Relaxed surfaces of LiCu5Pt6O12 (P2/m)

Miller indices refer to the conventional cell with roughly a = 6.0 Å, b = 5.2 Å, c = 9.5 Å, beta = 108.8°. A slab's termination, or an adsorbate's site, needn't be the most stable one. Unless it was free, the lattice is the bulk crystal's, which may come from another functional.

A (013) slab (15 Cu, 3 Li, 36 O and 18 Pt atoms, net moment 3.6 μB), relaxed in r2SCAN:
72
Lattice="5.9852 0 0 -3.0023 18.113 0 0 0 20.7606" pbc="T T F"
O 2.924 2.593 7.159
O -0.032 8.695 7.156
O 2.947 14.681 7.213
O -0.047 2.587 7.277
O 3.023 8.746 7.259
O 0.021 14.744 7.288
Cu 1.448 1.506 7.802
Pt 4.478 1.459 7.77
Pt 2.959 4.429 7.784
Li -0.062 4.451 7.835
Pt 1.494 7.589 7.806
Cu 4.483 7.616 7.829
Pt -0.022 10.505 7.827
Cu 3 10.477 7.849
Pt -1.5 13.59 7.848
Cu 1.487 13.62 7.872
Cu 0.01 16.475 7.863
Pt 2.949 16.516 7.86
O 2.927 0.255 8.333
O -0.065 6.403 8.332
O 0.03 0.332 8.406
O 3.03 6.402 8.412
O 2.929 12.365 8.385
O 0.043 12.446 8.49
O -0.062 4.142 9.734
O 3.014 4.196 9.731
O 0.011 10.243 9.795
O 2.925 10.18 9.822
O -0.072 16.199 9.831
O 2.996 16.238 9.798
Pt 1.485 3.033 10.347
Pt -0.003 6.036 10.324
Cu 2.988 6.033 10.338
Li 0 0 10.38
Pt 2.993 0 10.38
Cu 4.509 3.045 10.377
Pt -1.501 9.056 10.38
Cu 1.491 9.056 10.38
Cu -0.005 12.08 10.422
Pt 2.986 12.077 10.437
Cu -1.526 15.068 10.384
Pt 1.498 15.08 10.414
O 3.055 1.914 10.93
O 0.058 7.933 10.939
O -0.013 1.875 10.962
O 2.972 7.87 10.965
O -0.032 13.917 11.03
O 3.045 13.971 11.027
O 2.939 5.667 12.271
O -0.047 11.711 12.349
O 0.054 5.748 12.376
O 3.048 11.71 12.429
O 2.952 17.781 12.355
O 0.056 17.858 12.428
Pt 0.034 1.597 12.9
Cu 2.973 1.638 12.897
Cu 1.496 4.493 12.889
Pt 4.483 4.523 12.912
Cu -0.018 7.636 12.911
Pt 3.005 7.608 12.934
Cu -1.501 10.497 12.931
Li 3.045 13.662 12.926
Pt 1.489 10.524 12.955
Pt 0.024 13.684 12.977
Cu 1.535 16.607 12.959
Pt -1.495 16.654 12.991
O 0.035 3.432 13.547
O 2.962 3.369 13.473
O -0.04 9.367 13.501
O 3.03 15.526 13.484
O 3.015 9.418 13.605
O 0.059 15.52 13.601

A (013) slab with H2O added as an adsorbate (15 Cu, 2 H, 3 Li, 37 O and 18 Pt atoms, net moment 3.5 μB), relaxed in r2SCAN with the first 42 atoms held:
75
Lattice="5.9852 0 0 2.9829 18.113 0 0 0 20.7606" pbc="T T F"
O 2.924 2.593 5.909
O 5.953 8.695 5.906
O 5.938 2.587 6.027
O 3.023 8.746 6.009
O 2.947 14.681 5.963
O 6.006 14.744 6.038
Pt 4.478 1.459 6.52
Pt 2.959 4.429 6.534
Cu 1.448 1.506 6.552
Li 5.924 4.451 6.585
Pt 1.494 7.589 6.556
Cu 4.483 7.616 6.579
Cu 3 10.477 6.599
Pt 5.964 10.505 6.577
Pt 4.486 13.59 6.598
Cu 7.472 13.62 6.622
Pt 2.949 16.516 6.61
Cu 5.995 16.475 6.613
O 2.927 0.255 7.083
O 5.92 6.403 7.082
O 2.929 12.365 7.135
O 6.016 0.332 7.156
O 3.03 6.402 7.162
O 6.029 12.446 7.24
O 5.923 4.142 8.484
O 3.014 4.196 8.481
O 5.996 10.243 8.545
O 2.996 16.238 8.548
O 2.925 10.18 8.572
O 5.914 16.199 8.581
Li 0 0 9.13
Pt 2.993 0 9.13
Pt 1.485 3.033 9.097
Cu 4.509 3.045 9.127
Cu 2.988 6.033 9.088
Pt 5.983 6.036 9.074
Cu 1.491 9.056 9.13
Pt 4.484 9.056 9.13
Cu 4.459 15.068 9.134
Pt 2.986 12.077 9.187
Cu 5.98 12.08 9.172
Pt 7.483 15.08 9.164
O 3.054 1.915 9.681
O 5.972 1.875 9.712
O 2.972 7.869 9.719
O 6.043 7.933 9.692
O 5.949 13.924 9.8
O 3.043 13.97 9.77
O 2.939 5.659 11.018
O 6.038 5.739 11.124
O 5.932 11.676 11.093
O 2.948 17.773 11.1
O 3.045 11.699 11.182
O 6.037 17.85 11.172
Cu 2.971 1.629 11.646
Pt 6.015 1.587 11.649
Cu 1.495 4.483 11.637
Li 3.077 13.671 11.639
Pt 4.481 4.515 11.664
Pt 3.003 7.597 11.688
Cu 5.971 7.622 11.664
Cu 4.48 10.474 11.683
Pt 7.476 10.507 11.715
Pt 4.486 16.643 11.735
Cu 7.518 16.59 11.688
Pt 5.993 13.618 11.751
O 2.961 3.36 12.227
O 6.019 3.423 12.3
O 5.947 9.349 12.268
O 3.022 15.516 12.25
O 3.015 9.404 12.373
O 6.051 15.516 12.359
O 5.989 13.414 13.839
H 6.13 14.374 13.99
H 6.774 12.943 14.147

A (013) slab with NH3 added as an adsorbate (15 Cu, 3 H, 3 Li, 1 N, 36 O and 18 Pt atoms, net moment 3.4 μB), relaxed in r2SCAN with the first 42 atoms held:
76
Lattice="5.9852 0 0 2.9829 18.113 0 0 0 20.7606" pbc="T T F"
O 2.924 2.593 5.909
O 5.953 8.695 5.906
O 5.938 2.587 6.027
O 3.023 8.746 6.009
O 2.947 14.681 5.963
O 6.006 14.744 6.038
Pt 4.478 1.459 6.52
Pt 2.959 4.429 6.534
Cu 1.448 1.506 6.552
Li 5.924 4.451 6.585
Pt 1.494 7.589 6.556
Cu 4.483 7.616 6.579
Cu 3 10.477 6.599
Pt 5.964 10.505 6.577
Pt 4.486 13.59 6.598
Cu 7.472 13.62 6.622
Pt 2.949 16.516 6.61
Cu 5.995 16.475 6.613
O 2.927 0.255 7.083
O 5.92 6.403 7.082
O 2.929 12.365 7.135
O 6.016 0.332 7.156
O 3.03 6.402 7.162
O 6.029 12.446 7.24
O 5.923 4.142 8.484
O 3.014 4.196 8.481
O 5.996 10.243 8.545
O 2.996 16.238 8.548
O 2.925 10.18 8.572
O 5.914 16.199 8.581
Li 0 0 9.13
Pt 2.993 0 9.13
Pt 1.485 3.033 9.097
Cu 4.509 3.045 9.127
Cu 2.988 6.033 9.088
Pt 5.983 6.036 9.074
Cu 1.491 9.056 9.13
Pt 4.484 9.056 9.13
Cu 4.459 15.068 9.134
Pt 2.986 12.077 9.187
Cu 5.98 12.08 9.172
Pt 7.483 15.08 9.164
O 3.054 1.915 9.681
O 5.972 1.873 9.711
O 2.973 7.869 9.721
O 6.043 7.933 9.694
O 5.941 13.93 9.8
O 3.043 13.969 9.762
O 2.942 5.653 11.016
O 6.04 5.734 11.124
O 5.945 11.665 11.097
O 2.95 17.765 11.108
O 3.053 11.696 11.186
O 6.042 17.844 11.168
Cu 2.978 1.622 11.646
Pt 6.016 1.577 11.649
Cu 1.498 4.475 11.635
Li 3.055 13.685 11.613
Pt 4.484 4.509 11.664
Pt 3.011 7.589 11.69
Cu 5.975 7.614 11.666
Cu 4.49 10.459 11.672
Pt 7.488 10.498 11.723
Pt 4.489 16.628 11.726
Cu 7.517 16.576 11.677
Pt 6.002 13.598 11.776
O 2.964 3.353 12.228
O 6.02 3.414 12.298
O 5.955 9.339 12.279
O 3.015 15.504 12.256
O 6.05 15.508 12.333
O 3.028 9.396 12.382
N 6.119 13.208 13.784
H 6.729 12.418 13.979
H 5.212 13.013 14.198
H 6.485 14.055 14.215
